Relaxed structures from a DFT study of H2S adsorbed on fluorinated α-Al2O3(1-102), with 8.2 terminal F and 8.2 bridging F per nm²

They can include metastable forms and reference structures, such as a clean host or a free molecule. Learned potentials proposed many of the starting structures, and made any amorphous part.

A slab (Al60F40H2O70S), relaxed in r2SCAN+rVV10 with the first 60 atoms held:
173
Lattice="10.7983 0 0 0.6738 11.2722 0 0 0 29" pbc="T T F"
F 8.85 0.266 5
F 0.411 1.904 5.001
F 4.666 2.52 5.001
F 7.024 4.159 5.001
F 0.482 4.775 5.001
F 2.84 6.413 5.001
F 7.095 7.029 5
F 9.453 8.667 5.001
F 2.911 9.284 5.001
F 5.269 10.922 5.001
F 1.98 0.335 6.452
F 6.678 0.714 6.452
F 8.594 2.59 6.452
F 2.493 2.968 6.452
F 4.409 4.844 6.452
F 9.107 5.222 6.452
F 11.023 7.099 6.452
F 4.922 7.477 6.452
F 6.838 9.353 6.452
F 0.738 9.731 6.452
Al 8.525 0.551 6.565
Al 0.829 1.789 6.566
Al 4.34 2.805 6.566
Al 7.442 4.043 6.566
Al 10.954 5.06 6.566
Al 3.258 6.297 6.566
Al 6.769 7.314 6.565
Al 9.871 8.552 6.565
Al 2.585 9.569 6.565
Al 5.686 10.806 6.566
O 10.213 0.896 7.395
O 4.372 1.134 7.395
O 6.029 3.15 7.395
O 10.986 3.389 7.395
O 1.844 5.405 7.395
O 6.801 5.643 7.395
O 8.458 7.659 7.395
O 2.617 7.898 7.395
O 4.273 9.914 7.395
O 9.231 10.152 7.395
Al 2.865 0.33 8.176
Al 6.187 1.45 8.176
Al 9.479 2.585 8.176
Al 2.002 3.704 8.176
Al 5.295 4.839 8.176
Al 8.616 5.959 8.176
Al 1.11 7.094 8.176
Al 4.431 8.213 8.176
Al 7.724 9.348 8.176
Al 11.045 10.468 8.176
O 8.004 1.367 8.489
O 1.796 1.802 8.488
O 3.819 3.622 8.489
O 8.411 4.057 8.489
O 10.433 5.876 8.489
O 4.226 6.311 8.489
O 6.248 8.13 8.489
O 10.84 8.565 8.489
O 2.063 10.385 8.489
O 6.655 10.82 8.489
O 5.489 1.734 9.848
O 7.915 6.234 9.849
O 8.342 8.917 9.847
O 4.15 11.179 9.85
O 10.093 2.147 9.854
O 1.31 3.984 9.854
O 5.908 4.415 9.854
O 1.723 6.666 9.855
O 3.731 8.485 9.852
O 10.354 10.74 9.852
Al 8.59 0.926 10.189
Al 1.11 2.053 10.194
Al 4.405 3.19 10.194
Al 7.725 4.3 10.192
Al 11.016 5.439 10.192
Al 3.537 6.567 10.194
Al 6.827 7.69 10.192
Al 10.158 8.812 10.191
Al 2.653 9.944 10.193
Al 5.965 11.069 10.188
O 7.098 0.098 10.893
O 1.233 0.346 10.918
O 2.914 2.357 10.917
O 7.843 2.597 10.915
O 9.524 4.584 10.877
O 3.661 4.864 10.924
O 5.339 6.858 10.924
O 10.277 7.113 10.911
O 1.162 9.11 10.926
O 6.076 9.353 10.869
Al 3.048 0.65 11.626
Al 6.348 1.766 11.63
Al 9.647 2.894 11.635
Al 2.164 4.035 11.636
Al 5.475 5.154 11.64
Al 8.774 6.271 11.613
Al 4.613 8.53 11.646
Al 7.892 9.658 11.595
Al 11.213 10.777 11.634
Al 1.275 7.403 11.652
O 4.855 0.545 11.971
O 9.45 0.952 11.986
O 0.668 2.798 11.979
O 5.264 3.229 11.981
O 7.272 5.051 11.999
O 1.079 5.489 11.99
O 3.096 7.306 11.993
O 7.699 7.721 11.978
O 9.708 9.561 11.979
O 3.518 9.987 11.975
O 9.373 5.776 13.23
O 7.156 9.896 13.206
O 2.358 0.908 13.326
O 6.941 1.332 13.332
O 8.973 3.117 13.335
O 2.759 3.608 13.349
O 4.801 5.42 13.358
O 0.574 7.672 13.378
O 5.201 8.094 13.372
O 0.996 10.357 13.351
Al 5.51 0.06 13.632
Al 1.291 2.37 13.644
Al 2.82 10.28 13.637
Al 8.743 1.205 13.656
Al 4.584 3.507 13.656
Al 7.962 4.655 13.671
Al 11.105 5.763 13.654
Al 3.712 6.877 13.659
Al 7.072 8.093 13.674
Al 10.272 9.158 13.667
O 10.594 1.559 14.439
O 4.74 1.824 14.436
O 6.4 3.847 14.441
O 0.535 4.065 14.44
O 2.175 6.088 14.449
O 2.975 8.576 14.427
O 4.633 10.593 14.411
O 8.81 8.389 14.477
O 9.598 10.802 14.528
O 7.233 6.403 14.631
Al 3.34 0.917 15.232
Al 6.432 2.126 15.227
Al 9.912 3.137 15.198
Al 2.225 4.414 15.236
Al 5.752 5.43 15.239
Al 1.555 7.704 15.203
Al 4.676 8.931 15.21
F 6.34 0.071 15.32
F 8.745 4.509 15.337
Al 11.316 11.173 15.252
F 8.275 1.946 15.368
F 2.171 2.363 15.37
F 4.079 4.263 15.392
F 10.514 6.53 15.408
F 4.582 6.86 15.387
F 6.506 8.859 15.389
F 11.209 9.143 15.408
F 2.363 10.999 15.355
Al 8.737 6.92 15.716
Al 8.316 9.904 15.716
F 10.463 0.183 16.848
F 3.745 0.791 16.806
F 6.152 2.475 16.8
F 10.265 3.103 16.813
F 1.869 4.651 16.814
F 6.136 5.377 16.849
F 1.822 7.514 16.805
F 8.438 8.313 16.764
F 4.329 9.136 16.794
F 8.581 10.745 17.096
H 9.666 4.702 17.598
H 7.8 5.289 17.934
S 9.025 5.864 17.904

A slab (Al60F40H2O70S), relaxed in r2SCAN+rVV10 with the first 60 atoms held:
173
Lattice="10.7983 0 0 0.6738 11.2722 0 0 0 29" pbc="T T F"
F 8.85 0.266 5
F 0.411 1.904 5.001
F 4.666 2.52 5.001
F 7.024 4.159 5.001
F 0.482 4.775 5.001
F 2.84 6.413 5.001
F 7.095 7.029 5
F 9.453 8.667 5.001
F 2.911 9.284 5.001
F 5.269 10.922 5.001
F 1.98 0.335 6.452
F 6.678 0.714 6.452
F 8.594 2.59 6.452
F 2.493 2.968 6.452
F 4.409 4.844 6.452
F 9.107 5.222 6.452
F 11.023 7.099 6.452
F 4.922 7.477 6.452
F 6.838 9.353 6.452
F 0.738 9.731 6.452
Al 8.525 0.551 6.565
Al 0.829 1.789 6.566
Al 4.34 2.805 6.566
Al 7.442 4.043 6.566
Al 10.954 5.06 6.566
Al 3.258 6.297 6.566
Al 6.769 7.314 6.565
Al 9.871 8.552 6.565
Al 2.585 9.569 6.565
Al 5.686 10.806 6.566
O 10.213 0.896 7.395
O 4.372 1.134 7.395
O 6.029 3.15 7.395
O 10.986 3.389 7.395
O 1.844 5.405 7.395
O 6.801 5.643 7.395
O 8.458 7.659 7.395
O 2.617 7.898 7.395
O 4.273 9.914 7.395
O 9.231 10.152 7.395
Al 2.865 0.33 8.176
Al 6.187 1.45 8.176
Al 9.479 2.585 8.176
Al 2.002 3.704 8.176
Al 5.295 4.839 8.176
Al 8.616 5.959 8.176
Al 1.11 7.094 8.176
Al 4.431 8.213 8.176
Al 7.724 9.348 8.176
Al 11.045 10.468 8.176
O 8.004 1.367 8.489
O 1.796 1.802 8.488
O 3.819 3.622 8.489
O 8.411 4.057 8.489
O 10.433 5.876 8.489
O 4.226 6.311 8.489
O 6.248 8.13 8.489
O 10.84 8.565 8.489
O 2.063 10.385 8.489
O 6.655 10.82 8.489
O 5.484 1.723 9.849
O 10.101 2.157 9.847
O 7.921 6.24 9.848
O 10.351 10.742 9.849
O 1.309 3.981 9.855
O 5.906 4.415 9.85
O 1.721 6.663 9.856
O 3.736 8.49 9.854
O 8.337 8.921 9.852
O 4.148 11.173 9.852
Al 8.586 0.925 10.191
Al 1.114 2.052 10.194
Al 4.405 3.184 10.192
Al 7.721 4.305 10.188
Al 11.02 5.441 10.191
Al 3.537 6.558 10.194
Al 6.835 7.693 10.191
Al 10.154 8.814 10.193
Al 2.65 9.95 10.193
Al 5.962 11.071 10.192
O 7.095 0.091 10.917
O 1.232 0.349 10.916
O 2.913 2.349 10.916
O 7.832 2.588 10.864
O 9.53 4.609 10.898
O 3.661 4.856 10.916
O 5.344 6.859 10.915
O 10.276 7.111 10.921
O 1.161 9.111 10.918
O 6.088 9.365 10.917
Al 3.027 0.649 11.647
Al 6.362 1.768 11.632
Al 9.651 2.894 11.599
Al 2.166 4.018 11.638
Al 5.477 5.153 11.631
Al 8.783 6.269 11.634
Al 1.278 7.404 11.648
Al 4.594 8.531 11.633
Al 7.899 9.66 11.632
Al 11.209 10.788 11.632
O 4.846 0.538 11.976
O 9.459 0.961 11.971
O 0.662 2.801 11.994
O 5.27 3.223 11.972
O 7.289 5.051 11.974
O 1.079 5.474 11.994
O 3.096 7.3 11.982
O 7.698 7.731 11.979
O 9.711 9.551 11.976
O 3.509 9.99 11.984
O 8.904 3.122 13.204
O 6.94 1.326 13.343
O 2.749 3.604 13.332
O 4.792 5.404 13.337
O 9.386 5.841 13.345
O 5.185 8.091 13.338
O 7.211 9.907 13.34
O 1 10.359 13.338
O 2.331 0.907 13.356
O 0.605 7.664 13.357
Al 5.465 0.104 13.638
Al 4.56 3.501 13.636
Al 7.946 4.559 13.634
Al 6.999 8.001 13.648
Al 10.329 9.142 13.648
Al 8.795 1.323 13.66
Al 1.236 2.401 13.696
Al 0.399 5.72 13.679
Al 3.715 6.868 13.651
Al 2.808 10.273 13.656
O 4.736 1.801 14.416
O 6.406 3.811 14.419
O 2.216 6.072 14.441
O 7.181 6.301 14.434
O 8.825 8.329 14.434
O 2.981 8.57 14.438
O 4.627 10.582 14.432
O 9.59 10.833 14.424
O 10.548 1.603 14.517
O 0.552 4.051 14.562
Al 3.329 0.914 15.241
Al 6.432 2.129 15.19
Al 5.769 5.406 15.226
Al 8.869 6.65 15.205
Al 1.559 7.681 15.239
Al 8.178 9.94 15.224
Al 2.263 4.407 15.3
F 8.87 4.539 15.329
Al 4.666 8.91 15.253
Al 11.259 11.173 15.268
F 6.339 0.1 15.37
F 8.259 1.97 15.373
F 2.279 2.399 15.352
F 4.111 4.238 15.37
F 10.712 6.501 15.383
F 4.615 6.856 15.378
F 6.509 8.734 15.367
F 11.206 9.15 15.38
F 2.3 11.013 15.399
Al 10.082 3.126 15.79
F 10.158 0.191 16.826
F 3.747 0.777 16.81
F 6.127 2.401 16.784
F 6.194 5.235 16.799
F 8.573 6.787 16.806
F 1.947 7.605 16.819
F 4.361 9.173 16.829
F 8.553 9.787 16.804
F 0.452 2.664 16.867
F 2.019 4.802 16.863
H 7.6 3.45 17.719
S 8.929 3.5 17.971
H 9.019 2.197 18.301

A slab (Al60F40H2O70S), relaxed in r2SCAN+rVV10 with the first 60 atoms held:
173
Lattice="10.7983 0 0 0.6738 11.2722 0 0 0 29" pbc="T T F"
F 8.85 0.266 5
F 0.411 1.904 5.001
F 4.666 2.52 5.001
F 7.024 4.159 5.001
F 0.482 4.775 5.001
F 2.84 6.413 5.001
F 7.095 7.029 5
F 9.453 8.667 5.001
F 2.911 9.284 5.001
F 5.269 10.922 5.001
F 1.98 0.335 6.452
F 6.678 0.714 6.452
F 8.594 2.59 6.452
F 2.493 2.968 6.452
F 4.409 4.844 6.452
F 9.107 5.222 6.452
F 11.023 7.099 6.452
F 4.922 7.477 6.452
F 6.838 9.353 6.452
F 0.738 9.731 6.452
Al 8.525 0.551 6.565
Al 0.829 1.789 6.566
Al 4.34 2.805 6.566
Al 7.442 4.043 6.566
Al 10.954 5.06 6.566
Al 3.258 6.297 6.566
Al 6.769 7.314 6.565
Al 9.871 8.552 6.565
Al 2.585 9.569 6.565
Al 5.686 10.806 6.566
O 10.213 0.896 7.395
O 4.372 1.134 7.395
O 6.029 3.15 7.395
O 10.986 3.389 7.395
O 1.844 5.405 7.395
O 6.801 5.643 7.395
O 8.458 7.659 7.395
O 2.617 7.898 7.395
O 4.273 9.914 7.395
O 9.231 10.152 7.395
Al 2.865 0.33 8.176
Al 6.187 1.45 8.176
Al 9.479 2.585 8.176
Al 2.002 3.704 8.176
Al 5.295 4.839 8.176
Al 8.616 5.959 8.176
Al 1.11 7.094 8.176
Al 4.431 8.213 8.176
Al 7.724 9.348 8.176
Al 11.045 10.468 8.176
O 8.004 1.367 8.489
O 1.796 1.802 8.488
O 3.819 3.622 8.489
O 8.411 4.057 8.489
O 10.433 5.876 8.489
O 4.226 6.311 8.489
O 6.248 8.13 8.489
O 10.84 8.565 8.489
O 2.063 10.385 8.489
O 6.655 10.82 8.489
O 10.093 2.158 9.849
O 10.35 10.743 9.85
O 5.492 1.726 9.851
O 1.308 3.982 9.85
O 5.908 4.412 9.851
O 7.921 6.236 9.851
O 1.723 6.666 9.851
O 3.737 8.49 9.851
O 8.336 8.92 9.851
O 4.152 11.175 9.851
Al 8.589 0.929 10.191
Al 1.109 2.051 10.191
Al 4.406 3.183 10.191
Al 7.723 4.306 10.191
Al 11.019 5.439 10.191
Al 3.538 6.559 10.192
Al 6.834 7.693 10.192
Al 10.151 8.814 10.191
Al 2.65 9.948 10.192
Al 5.967 11.07 10.192
O 7.099 0.094 10.915
O 1.231 0.346 10.912
O 2.915 2.347 10.91
O 7.842 2.599 10.904
O 9.528 4.604 10.909
O 3.662 4.855 10.914
O 5.344 6.856 10.912
O 10.273 7.11 10.913
O 1.159 9.111 10.912
O 6.09 9.365 10.914
Al 3.037 0.644 11.635
Al 6.356 1.766 11.636
Al 9.65 2.897 11.627
Al 2.168 4.019 11.63
Al 5.47 5.151 11.634
Al 8.781 6.273 11.635
Al 1.281 7.405 11.633
Al 4.598 8.53 11.632
Al 7.895 9.661 11.635
Al 11.21 10.783 11.631
O 4.853 0.538 11.977
O 9.451 0.965 11.971
O 0.665 2.792 11.974
O 5.269 3.223 11.978
O 7.283 5.046 11.978
O 1.081 5.476 11.975
O 3.096 7.3 11.975
O 7.695 7.731 11.978
O 9.709 9.553 11.975
O 3.511 9.987 11.977
O 2.345 0.896 13.338
O 6.944 1.333 13.344
O 8.951 3.14 13.31
O 2.754 3.583 13.326
O 4.784 5.402 13.339
O 9.372 5.837 13.338
O 0.594 7.656 13.336
O 5.186 8.091 13.331
O 7.209 9.913 13.339
O 0.999 10.347 13.332
Al 8.767 1.26 13.647
Al 4.564 3.495 13.648
Al 7.91 4.604 13.65
Al 3.708 6.872 13.649
Al 10.325 9.128 13.648
Al 5.465 0.111 13.652
Al 1.273 2.372 13.652
Al 0.389 5.746 13.651
Al 6.999 8.006 13.652
Al 2.813 10.266 13.65
O 10.565 1.563 14.435
O 4.731 1.797 14.425
O 6.396 3.818 14.443
O 0.545 4.053 14.442
O 2.202 6.069 14.431
O 7.168 6.302 14.443
O 8.817 8.324 14.434
O 2.973 8.566 14.431
O 4.63 10.58 14.435
O 9.587 10.822 14.43
Al 5.742 5.416 15.244
Al 3.319 0.911 15.257
Al 6.424 2.147 15.257
Al 9.957 3.143 15.35
Al 2.229 4.399 15.273
Al 8.854 6.656 15.256
Al 1.562 7.671 15.254
Al 4.659 8.909 15.261
Al 8.177 9.93 15.251
Al 11.273 11.163 15.259
F 6.355 0.109 15.377
F 8.281 1.999 15.392
F 2.182 2.372 15.369
F 4.078 4.23 15.362
F 8.822 4.592 15.376
F 10.698 6.495 15.375
F 4.588 6.874 15.363
F 6.506 8.741 15.37
F 11.206 9.126 15.368
F 2.316 11.001 15.373
F 10.249 0.169 16.821
F 3.706 0.777 16.828
F 6.008 2.407 16.809
F 10.668 2.956 16.802
F 1.955 4.736 16.839
F 6.082 5.333 16.834
F 8.531 6.896 16.833
F 1.963 7.574 16.825
F 4.343 9.181 16.83
F 8.579 9.79 16.82
S 8.28 3.464 18.454
H 7.309 4.382 18.564
H 9.239 4.334 18.809

A slab (Al60F40H2O70S), relaxed in r2SCAN+rVV10 with the first 60 atoms held:
173
Lattice="10.7983 0 0 0.6738 11.2722 0 0 0 29" pbc="T T F"
F 8.85 0.266 5
F 0.411 1.904 5.001
F 4.666 2.52 5.001
F 7.024 4.159 5.001
F 0.482 4.775 5.001
F 2.84 6.413 5.001
F 7.095 7.029 5
F 9.453 8.667 5.001
F 2.911 9.284 5.001
F 5.269 10.922 5.001
F 1.98 0.335 6.452
F 6.678 0.714 6.452
F 8.594 2.59 6.452
F 2.493 2.968 6.452
F 4.409 4.844 6.452
F 9.107 5.222 6.452
F 11.023 7.099 6.452
F 4.922 7.477 6.452
F 6.838 9.353 6.452
F 0.738 9.731 6.452
Al 8.525 0.551 6.565
Al 0.829 1.789 6.566
Al 4.34 2.805 6.566
Al 7.442 4.043 6.566
Al 10.954 5.06 6.566
Al 3.258 6.297 6.566
Al 6.769 7.314 6.565
Al 9.871 8.552 6.565
Al 2.585 9.569 6.565
Al 5.686 10.806 6.566
O 10.213 0.896 7.395
O 4.372 1.134 7.395
O 6.029 3.15 7.395
O 10.986 3.389 7.395
O 1.844 5.405 7.395
O 6.801 5.643 7.395
O 8.458 7.659 7.395
O 2.617 7.898 7.395
O 4.273 9.914 7.395
O 9.231 10.152 7.395
Al 2.865 0.33 8.176
Al 6.187 1.45 8.176
Al 9.479 2.585 8.176
Al 2.002 3.704 8.176
Al 5.295 4.839 8.176
Al 8.616 5.959 8.176
Al 1.11 7.094 8.176
Al 4.431 8.213 8.176
Al 7.724 9.348 8.176
Al 11.045 10.468 8.176
O 8.004 1.367 8.489
O 1.796 1.802 8.488
O 3.819 3.622 8.489
O 8.411 4.057 8.489
O 10.433 5.876 8.489
O 4.226 6.311 8.489
O 6.248 8.13 8.489
O 10.84 8.565 8.489
O 2.063 10.385 8.489
O 6.655 10.82 8.489
O 10.093 2.158 9.849
O 10.35 10.744 9.85
O 5.492 1.727 9.851
O 1.308 3.981 9.85
O 5.908 4.412 9.851
O 7.921 6.236 9.851
O 1.724 6.666 9.85
O 3.737 8.49 9.851
O 8.336 8.921 9.851
O 4.152 11.175 9.851
Al 8.59 0.929 10.191
Al 1.108 2.051 10.191
Al 4.406 3.183 10.191
Al 7.723 4.306 10.191
Al 11.019 5.438 10.191
Al 3.538 6.559 10.192
Al 6.834 7.693 10.191
Al 10.151 8.814 10.191
Al 2.65 9.947 10.191
Al 5.967 11.07 10.192
O 7.099 0.094 10.914
O 1.231 0.346 10.912
O 2.915 2.347 10.91
O 7.843 2.6 10.908
O 9.528 4.603 10.91
O 3.661 4.855 10.912
O 5.344 6.856 10.912
O 10.273 7.11 10.912
O 1.159 9.111 10.911
O 6.089 9.364 10.912
Al 3.037 0.644 11.634
Al 6.355 1.766 11.636
Al 9.65 2.897 11.63
Al 2.168 4.019 11.63
Al 5.468 5.151 11.633
Al 8.782 6.274 11.633
Al 1.281 7.406 11.632
Al 4.598 8.529 11.633
Al 7.895 9.66 11.633
Al 11.21 10.783 11.631
O 4.853 0.537 11.976
O 9.451 0.966 11.972
O 0.665 2.791 11.973
O 5.269 3.223 11.977
O 7.282 5.046 11.978
O 1.081 5.476 11.974
O 3.096 7.3 11.975
O 7.695 7.73 11.977
O 9.709 9.553 11.974
O 3.511 9.986 11.976
O 2.346 0.895 13.336
O 6.944 1.333 13.342
O 8.956 3.143 13.322
O 2.754 3.583 13.327
O 4.782 5.402 13.336
O 9.371 5.838 13.334
O 0.594 7.656 13.334
O 5.186 8.091 13.332
O 7.208 9.912 13.335
O 0.999 10.345 13.33
Al 8.764 1.254 13.648
Al 1.275 2.368 13.65
Al 4.565 3.498 13.648
Al 0.387 5.75 13.649
Al 3.709 6.871 13.649
Al 10.325 9.127 13.647
Al 2.813 10.264 13.65
Al 5.465 0.109 13.651
Al 7.905 4.612 13.65
Al 7 8.006 13.651
O 10.566 1.56 14.43
O 4.73 1.797 14.424
O 6.394 3.818 14.443
O 0.545 4.055 14.435
O 2.201 6.07 14.431
O 7.165 6.303 14.44
O 8.817 8.325 14.433
O 2.974 8.564 14.431
O 4.63 10.579 14.433
O 9.587 10.821 14.431
Al 3.319 0.911 15.255
Al 6.423 2.147 15.256
Al 9.948 3.152 15.313
Al 2.229 4.399 15.267
Al 5.745 5.416 15.254
Al 8.852 6.656 15.262
Al 1.562 7.67 15.257
Al 4.66 8.909 15.259
Al 8.177 9.926 15.254
Al 11.273 11.163 15.259
F 6.351 0.104 15.371
F 8.275 1.999 15.393
F 2.175 2.368 15.368
F 4.078 4.231 15.364
F 8.814 4.605 15.373
F 10.696 6.495 15.375
F 4.591 6.871 15.366
F 6.508 8.743 15.369
F 11.206 9.125 15.368
F 2.316 10.999 15.371
F 10.256 0.164 16.825
F 3.699 0.777 16.828
F 6.005 2.383 16.809
F 10.587 2.961 16.796
F 1.943 4.717 16.834
F 6.098 5.316 16.838
F 8.513 6.932 16.826
F 1.971 7.569 16.826
F 4.345 9.183 16.829
F 8.58 9.809 16.824
S 8.34 3.896 18.533
H 7.037 3.671 18.747
H 8.686 2.655 18.906
